Relaxed structures: amorphous La58Al8Te34 oxide

A learned potential made each cell by melting and quenching, and DFT then relaxed it at 0 K.

A cell of the glass, with its volume free (Al3La21O62Te13), relaxed in r2SCAN+rVV10:
99
Lattice="11.8242 0 0 0 11.8242 0 0 0 11.8242" pbc="T T T"
O 5.592 5.671 0.023
Te 3.086 2.147 0.12
O 2.394 3.913 0.23
O 9.802 1.648 0.279
La 1.12 7.217 0.405
O 0.413 9.526 0.439
O 9.031 4.465 0.548
La 11.563 3.317 0.662
O 3.316 6.765 0.657
Te 3.853 9.981 0.703
O 5.506 10.835 0.826
La 6.376 3.525 0.879
O 9.693 6.945 1.469
O 3.066 11.49 1.48
O 7.048 1.408 1.568
O 1.471 1.998 1.605
Te 5.171 6.606 1.604
O 4.199 2.342 1.699
O 8.191 10.604 2.044
O 0.656 5.084 2.108
O 6.957 5.86 2.132
La 10.092 9.28 2.129
La 9.151 1.195 2.619
O 4.477 5.183 2.654
O 0.189 7.838 2.672
O 11.053 11.427 2.718
La 5.372 0.475 2.905
O 10.346 3.22 2.915
La 2.605 3.782 2.918
La 1.501 0.137 3.206
La 8.757 5.045 3.21
Al 0.171 6.196 3.337
O 6.879 3.301 3.601
Al 7.47 10.174 3.636
O 5.734 9.971 3.676
O 2.207 9.575 3.871
Al 1.023 8.392 4.175
O 8.586 8.913 4.156
O 7.522 0.048 4.291
O 10.653 5.825 4.361
O 1.567 6.656 4.376
O 3.656 0.084 4.482
O 1.486 2.38 4.558
O 4.282 2.953 4.661
Te 5.72 4.153 4.837
Te 10.48 11.168 5.048
O 10.057 1.212 5.054
O 11.471 8.925 5.135
La 11.332 3.382 5.153
La 4.064 9.657 5.216
O 7.983 5.728 5.505
O 0.463 11.58 5.471
O 9.031 3.336 5.835
La 9.525 7.595 5.88
La 7.828 1.138 6.339
Te 2.57 6.129 6.262
La 3.209 1.197 6.352
O 6.368 3.262 6.39
O 1.077 5.01 6.543
O 1.841 7.867 6.694
O 10.088 10.934 6.929
O 4.902 8.296 6.965
Te 8.392 4.604 7.059
La 0.566 9.914 7.23
O 2.823 10.677 7.156
O 5.355 0.755 7.31
O 10.15 5.3 7.319
O 7.4 10.954 7.559
O 10.7 8.195 7.849
Te 5.968 6.851 7.874
O 7.712 7.684 7.953
O 3.015 6.076 8.112
O 8.29 2.479 8.346
O 2.883 2.489 8.548
La 0.144 6.355 8.59
Te 5.836 10.95 8.652
La 3.295 8.725 8.847
Te 1.045 2.732 8.872
La 5.788 2.693 8.93
La 9.086 9.756 8.852
O 5.681 4.962 9.026
O 5.159 7.523 9.462
O 11.715 10.304 9.509
O 1.06 4.409 9.657
O 9.218 0.364 9.798
O 5.918 0.507 9.915
O 7.03 9.998 9.942
O 1.658 7.45 10.032
Te 9.238 2.207 10.127
La 3.744 5.384 10.346
O 0.721 1.853 10.474
O 3.469 10.203 10.725
O 7.505 2.485 10.826
O 4.633 3.079 11.012
O 10.886 6.043 10.975
Te 11.451 10.92 11.251
O 9.752 10.049 11.47
Te 9.133 6.199 11.677
La 7.534 11.564 11.672

A cell of the glass, with its volume free (Al3La23O65Te13), relaxed in r2SCAN+rVV10:
104
Lattice="12.2167 0 0 0 12.2167 0 0 0 12.2167" pbc="T T T"
O 2.127 4.549 0.03
O 8.436 11.721 0.048
O 1.538 7.95 0.103
O 0.388 10.56 0.127
O 7.193 2.036 0.292
O 8.516 8.586 0.364
O 2.523 1.668 0.671
Te 6.915 0.293 0.853
O 5.36 6.455 0.952
La 10.478 10.101 0.966
La 3.12 6.312 1.096
La 6.13 4.145 1.234
O 8.001 5.478 1.225
Al 2.452 3.282 1.32
La 0.938 0.519 1.76
O 0.762 3.148 2.003
La 7.063 7.458 2.118
O 3.679 4.213 2.185
O 11.353 8.409 2.321
O 7.623 0.357 2.571
O 1.972 10.696 2.59
O 10.936 11.299 2.757
Te 11.887 6.697 2.878
O 1.546 6.882 2.924
Te 3.353 9.399 2.898
O 5.688 2.523 3.14
O 4.657 10.642 3.35
O 9.08 6.402 3.466
O 6.392 5.531 3.636
O 5.123 7.914 3.694
O 7.841 9.456 3.843
O 2.476 1.959 3.868
Te 8.439 4.649 3.865
Te 6.087 1.16 4.338
La 0.155 3.128 4.308
O 10.166 3.849 4.271
O 0.514 0.438 4.403
La 0.224 10.041 4.393
La 9.139 11.705 4.376
La 3.837 3.772 4.628
O 2.627 9.054 4.593
O 11.759 7.324 4.668
Al 5.64 6.604 4.81
O 7.732 1.75 4.972
Te 2.33 0.422 5.094
La 9.28 8.099 5.069
La 5.852 9.628 5.15
O 1.59 4.61 5.308
O 10.465 10.037 5.401
O 4.287 5.855 5.601
O 4.982 1.926 5.702
O 8.27 4.976 5.741
La 1.885 6.951 5.79
O 6.781 7.481 5.878
O 10.027 0.686 6.047
O 1.39 11.171 6.303
O 7.59 10.904 6.377
O 1.993 1.589 6.555
La 9.228 2.789 6.588
O 11.626 2.865 6.553
O 3.533 8.038 7.128
O 0.461 8.551 7.114
La 11.898 0.553 7.191
O 4.994 11.12 7.238
O 9.765 7.866 7.353
O 3.551 3.715 7.491
La 1.213 3.783 7.742
La 7.892 6.334 7.892
O 6.768 0.954 8.025
La 4.266 1.689 8.017
La 2.758 9.897 7.983
Te 6.726 11.324 7.982
La 4.205 5.878 8.069
O 1.841 5.966 8.146
Te 11.138 8.923 8.142
O 6.36 4.454 8.324
O 9.18 4.609 8.64
O 10.23 1.981 8.731
O 2.712 0.033 9.03
O 5.939 7.396 9.006
Al 10.399 3.628 9.385
O 11.942 4.455 9.531
O 11.358 7.69 9.495
O 12.095 12.139 9.536
Te 6.854 3.312 9.768
O 1.322 2.283 9.858
O 5.141 2.623 10.019
O 1.421 9.339 9.965
O 4.361 9.552 9.951
O 8.56 7.552 10.056
La 0.868 6.517 10.285
Te 1.478 0.51 10.392
O 3.645 6.824 10.547
Te 5.129 7.991 10.594
O 9.838 10.137 10.589
La 10.027 0.791 10.748
Te 8.224 9.224 10.81
O 9.955 3.299 11.076
O 6.879 4.649 11.076
La 9.243 5.658 11.578
Te 1.926 9.677 11.728
La 0.007 3.515 11.923
O 11.444 5.748 12.075
O 11.665 1.115 12.188

A cell of the glass, with its volume free (Al3La21O60Te12), relaxed in r2SCAN+rVV10:
96
Lattice="11.6254 0 0 0 11.6254 0 0 0 11.6254" pbc="T T T"
O 6.31 1.103 0.036
O 10.537 1.718 0.03
O 6.843 4.771 0.042
La 2.115 3.133 0.199
O 10.794 10.376 0.197
O 10.316 7.52 0.461
O 1.16 8.544 0.577
O 4.506 10.641 0.891
O 8.101 9.645 1.091
Te 4.974 0.854 1.336
Te 5.263 4.701 1.358
Te 6.727 8.474 1.514
Te 1.761 7.088 1.682
La 10.344 5.401 1.901
O 7.836 7.011 1.859
Te 10.405 1.822 1.952
O 9.207 3.251 2.022
O 0.529 4.05 1.954
O 9.074 0.458 2.077
O 3.421 4.048 2.054
O 1.716 1.489 2.214
O 6.07 3.262 2.216
O 3.196 8.186 2.192
Te 1.638 11.254 2.324
La 10.279 9.154 2.352
O 0.326 7.372 2.917
O 6.078 11.334 2.91
O 0.011 10.96 3.18
La 4.53 9.748 3.534
La 1.809 3.426 3.799
O 9.171 5.44 3.79
O 2.614 11.169 3.945
O 8.814 9.067 4.032
La 8.064 11.288 4.111
La 7.889 3.489 4.242
O 6.168 5.27 4.429
O 9.737 1.744 4.55
Te 4.324 5.436 4.542
O 5.844 8.344 4.635
La 7.847 7.067 4.789
O 3.854 3.705 5.073
O 6.892 1.211 5.565
O 0.808 2.452 5.682
O 1.575 5.398 5.67
Te 10.954 0.983 5.821
O 2.819 8.498 6.028
O 4.825 10.916 5.957
O 9.511 11.129 6.101
Te 5.04 1.178 6.211
O 4.079 6.215 6.226
O 8.206 4.321 6.273
Te 11.189 5.661 6.276
La 2.176 10.683 6.36
Al 2.288 6.855 6.537
La 5.12 8.331 6.849
O 0.444 7.255 6.925
O 6.917 6.821 7.051
O 9.594 6.579 7.163
O 10.268 1.809 7.371
O 3.161 0.918 7.538
Al 8.074 5.565 7.467
O 7.506 9.679 7.492
O 0.394 10.631 7.609
La 2.091 3.121 7.708
La 10.154 9.201 7.712
La 8.137 0.523 7.787
O 11.566 4.671 7.866
O 5.787 1.312 7.969
O 2.639 6.538 8.286
O 4.343 3.966 8.554
O 4.474 9.487 8.916
O 8.021 4.89 9.094
Te 6.94 8.967 9.187
O 9.67 11.054 9.202
O 0.885 2.212 9.51
La 10.226 3.168 9.495
La 4.349 0.112 9.586
Te 3.799 5.541 9.601
La 0.549 6.359 9.595
O 11.558 8.581 9.606
O 8.244 1.94 9.695
O 8.689 8.413 9.699
O 2.182 4.513 9.828
La 0.326 11.54 9.8
La 6.378 3.274 9.917
O 6.81 10.698 9.906
O 2.375 10.695 10.282
O 10.488 5.077 10.803
La 8.404 6.358 10.93
O 2.651 6.708 11.029
La 3.513 8.913 11.059
O 4.381 4.166 11.299
Al 11.219 8.786 11.278
La 8.582 11.602 11.31
O 6.147 8.004 11.407
O 3.681 1.437 11.502

A cell of the glass, with its volume free (Al3La21O62Te13), relaxed in r2SCAN+rVV10:
99
Lattice="11.6904 0 0 0 11.6904 0 0 0 11.6904" pbc="T T T"
Te 6.002 10.152 0.071
La 0.356 6.879 0.158
O 10.215 11.453 0.189
La 2.641 3.458 0.272
La 8.565 7.432 0.325
La 0.79 0.539 0.38
O 1.173 9.479 0.392
O 6.481 3.3 0.742
La 5.048 6.302 0.72
Al 5.564 1.714 0.853
O 6.633 0.331 0.967
O 1.376 5.168 1.39
O 10.196 5.978 1.549
O 4.145 1.941 1.886
Te 2.32 9.279 1.882
O 1.278 2.004 2.013
La 11.195 3.686 1.973
O 9.523 8.784 2.03
O 4.058 4.641 2.077
La 8.738 10.88 2.053
O 7.042 6.618 2.333
O 1.31 7.828 2.548
O 6.644 9.367 2.51
O 4.421 7.473 2.691
O 1.552 10.72 2.798
O 9.386 2.486 2.923
Al 4.573 3.237 2.994
La 7.844 4.143 3.169
O 6.143 2.647 3.496
La 2.389 5.713 3.545
O 10.698 11.457 3.516
La 10.269 7.297 3.601
Te 6.069 7.863 3.55
Te 5.573 11.221 3.68
O 0.779 4.088 3.917
La 1.902 1.903 4.253
O 7.393 11.35 4.272
O 4.872 9.587 4.371
O 3.679 3.459 4.483
O 9.499 5.325 4.524
Te 0.075 10.372 4.666
La 9.373 1.33 5.008
O 6.035 5.108 5.092
O 4.788 0.384 5.21
O 0.355 6.813 5.241
O 8.591 7.932 5.2
O 8.071 3.205 5.43
O 1.446 11.46 5.365
O 3.768 6.85 5.482
O 11.507 2.01 5.588
La 5.953 2.393 5.824
La 11.255 4.306 5.907
O 10.579 10.901 6.134
Te 4.619 5.441 6.318
La 8.078 5.903 6.372
O 1.886 4.712 6.533
O 1.478 9.132 6.553
La 8.347 9.651 6.61
La 3.849 9.97 6.573
O 2.63 1.988 6.822
O 7.824 0.523 6.91
Te 0.927 7.402 6.975
O 6.145 9.519 7.081
La 0.527 0.675 7.539
O 5.841 6.264 7.503
O 10.932 8.008 7.627
O 9.966 5.419 7.741
Te 2.356 3.485 7.908
O 6.892 2.824 8.048
O 0.508 3.125 8.118
O 9.804 1.972 8.191
O 8.35 7.732 8.295
O 2.611 11.262 8.279
O 3.739 8.566 8.467
Te 8.035 1.427 8.576
Al 9.921 6.967 8.709
La 5.97 8.202 8.926
O 1.152 7.372 9.501
Te 3.831 0.755 9.63
O 11.658 11.062 9.644
Te 2.775 6.183 9.712
La 2.05 9.516 9.748
O 2.312 1.924 9.797
La 10.649 3.888 9.782
O 5.782 10.589 9.947
O 1.418 4.959 10.314
O 10.167 6.241 10.316
Te 9.908 10.533 10.262
O 8.429 3.184 10.416
Te 6.686 3.867 10.59
O 4.06 4.948 10.715
O 10.314 8.781 10.678
O 4.761 1.885 10.977
O 3.07 11.386 11.019
O 7.113 5.616 11.126
O 3.032 7.328 11.24
O 6.129 8.162 11.35
O 11.659 2.703 11.498
O 7.921 9.94 11.63

A cell of the glass, with its volume free (Al3La23O65Te13), relaxed in r2SCAN+rVV10:
104
Lattice="12.0307 0 0 0 12.0307 0 0 0 12.0307" pbc="T T T"
O 10.062 6.1 0.012
O 10.914 9.283 0.121
O 6.479 7.089 0.262
La 1.264 10.618 0.359
O 7.768 4.486 0.459
La 6.475 9.447 0.538
Te 4.221 0.31 0.687
Te 2.662 7.523 0.897
Te 11.628 6.132 1.047
O 4.932 4.79 1.211
O 4.115 8.624 1.199
La 6.563 2.793 1.328
O 11.641 4.339 1.572
O 4.087 1.941 1.67
La 8.294 6.459 1.746
Te 9.942 0.815 1.923
La 2.582 3.83 1.899
O 11.665 11.411 1.856
O 1.595 8.755 2.018
O 2.854 11.551 2.003
O 8.278 8.794 2.144
O 8.521 2.034 2.443
O 10.702 6.854 2.539
O 5.722 10.148 2.477
La 10.502 9.42 2.65
O 11.118 1.655 3.088
O 9.22 11.543 3.099
O 1.439 5.672 3.181
La 3.732 9.699 3.433
O 6.085 0.555 3.491
O 1.534 2.62 3.515
O 6.137 3.193 3.563
La 1.047 0.36 3.757
O 7.72 6.091 3.881
Te 4.631 1.587 4.05
La 11.523 3.826 4.036
La 7.311 10.257 4.069
O 4.013 7.036 4.257
O 3.45 4.399 4.419
O 0.134 10.14 4.424
La 5.754 5.204 4.642
O 3.611 0.035 4.781
La 7.811 1.825 4.848
Te 2.361 5.901 4.824
O 9.328 9.188 5.13
O 9.86 2.784 5.297
O 5.326 9.689 5.301
Te 0.554 8.795 5.634
O 1 4.53 5.748
O 2.383 9.144 5.702
O 5.3 1.944 5.845
La 8.722 7.007 5.796
O 0.937 1.004 5.96
O 7.576 11.711 5.99
La 2.495 2.601 6.152
O 10.274 5.323 6.32
O 7.619 3.907 6.37
O 6.496 6.636 6.468
La 4.567 7.958 6.536
Al 9.374 3.835 6.594
La 5.073 11.762 6.868
O 4.106 5.523 6.97
O 0.011 9.63 7.231
La 9.341 10.663 7.173
O 3.116 0.947 7.829
O 8.553 8.335 7.827
O 10.768 0.289 7.988
La 12.023 4.881 8.044
O 9.978 3.248 8.144
La 6.306 4.721 8.12
La 1.034 11.888 8.123
O 2.092 3.752 8.185
O 5.286 9.664 8.198
Al 3.073 5.216 8.387
O 1.807 6.48 8.517
O 8.319 0.785 8.643
O 5.589 1.086 8.814
Al 9.923 1.58 8.803
O 2.645 9.833 8.863
O 8.136 5.86 9.135
O 10.698 6.863 9.085
O 4.326 4.495 9.432
La 0.577 8.439 9.448
O 10.139 9.529 9.433
Te 8.993 7.609 9.495
O 0.893 1.719 9.698
Te 4.205 9.174 9.673
La 3.417 2.235 9.818
O 7.232 3.048 9.857
Te 6.991 1.175 10.025
O 0.347 10.647 10.242
O 10.135 1.999 10.514
O 11.735 4.206 10.47
La 9.24 4.225 10.658
O 4.846 10.44 10.863
Te 10.179 10.62 11.007
Te 0.214 2.546 11.237
O 3.872 6.582 11.366
O 1.95 8.413 11.398
O 8.344 10.26 11.377
O 2.79 0.426 11.515
O 5.3 1.692 11.469
Te 5.455 5.626 11.611
O 1.974 3.283 11.708

A cell of the glass, with its volume free (Al3La21O62Te13), relaxed in r2SCAN+rVV10:
99
Lattice="11.7571 0 0 0 11.7571 0 0 0 11.7571" pbc="T T T"
O 8.408 3.921 0.137
O 3.67 2.439 0.17
O 10.12 6.462 0.329
La 8.518 10.552 0.38
O 0.101 2.406 0.518
O 1.711 6.852 0.53
O 10.341 9.121 0.459
Te 3.866 4.217 0.715
O 6.211 11.627 0.655
La 10.74 4.441 0.881
O 3.318 9.658 0.941
La 0.738 10.16 0.91
O 5.708 4.271 0.995
O 4.936 7.212 1.037
O 10.781 11.728 1.231
O 7.564 8.382 1.32
Al 6.445 0.304 2.325
Te 6.31 7.373 2.296
La 9.906 7.65 2.343
Te 1.769 6.839 2.376
La 7.593 4.068 2.577
O 0.448 5.514 2.618
O 0.672 8.328 2.696
La 0.86 1.698 2.751
O 9.398 5.453 2.801
O 7.921 11.202 2.84
O 6.825 1.941 2.866
O 10.371 2.807 2.942
O 1.419 11.19 3.088
O 5.474 8.675 3.349
La 3.415 10.043 3.333
O 3.157 2.702 3.456
O 5.14 11.593 3.454
O 8.15 7.985 4.139
La 9.151 1.179 4.153
O 6.224 4.577 4.487
La 5.078 2.09 4.641
O 0.943 3.291 4.648
Te 2.513 4.333 4.56
O 11.469 0.774 4.693
La 10.789 4.748 4.711
La 7.039 10.006 4.731
O 8.612 3.452 5.009
O 10.708 7.233 5.146
O 3.053 8.492 5.294
Te 0.603 11.003 5.33
O 7.006 0.8 5.396
O 9.443 10.019 5.353
Al 9.295 8.202 5.474
O 1.389 5.658 5.613
O 2.432 11.417 5.614
Te 4.45 7.14 5.824
Te 7.342 4.675 6.023
O 3.546 3.795 6.057
O 5.512 8.644 6.348
La 0.948 7.687 6.484
O 4.872 0.806 6.796
O 6.37 3.296 6.879
O 5.988 6.071 6.897
O 8.92 0.906 6.988
O 8.631 8.216 7.098
O -0.001 11.511 7.114
O 11.045 4.303 7.249
Te 6.903 0.934 7.292
Te 2.849 1.706 7.433
O 3.506 6.865 7.444
La 4.07 10.319 7.395
O 6.874 10.724 7.36
La 9.442 10.432 7.691
O 2.017 9.41 7.853
La 10.564 2.088 8.146
O 1.159 2.357 8.132
Te 0.739 4.811 8.359
La 4.654 4.8 8.452
O 11.257 9.176 8.452
O 0.2 6.604 8.556
La 6.866 8.331 8.557
O 2.893 0.279 8.764
O 3.686 2.749 8.762
Te 0.91 10.309 9.071
O 8.681 2.669 9.342
O 8.256 6.577 9.694
O 4.603 9.641 9.654
O 8.529 9.563 9.837
O 6.593 4.313 9.933
O 0.034 4.109 9.968
O 5.61 6.789 9.968
O 11.156 0.911 10.077
La 10.338 7.74 10.253
La 1.675 2.099 10.51
O 1.287 9.054 10.481
Te 7.63 2.529 10.841
O 3.628 5.027 10.777
Te 7.023 5.868 10.917
La 3.53 7.845 10.983
La 4.174 11.374 11.308
O 1.965 0.164 11.659
Al 10.677 1.171 11.743
O 8.887 1.299 11.713
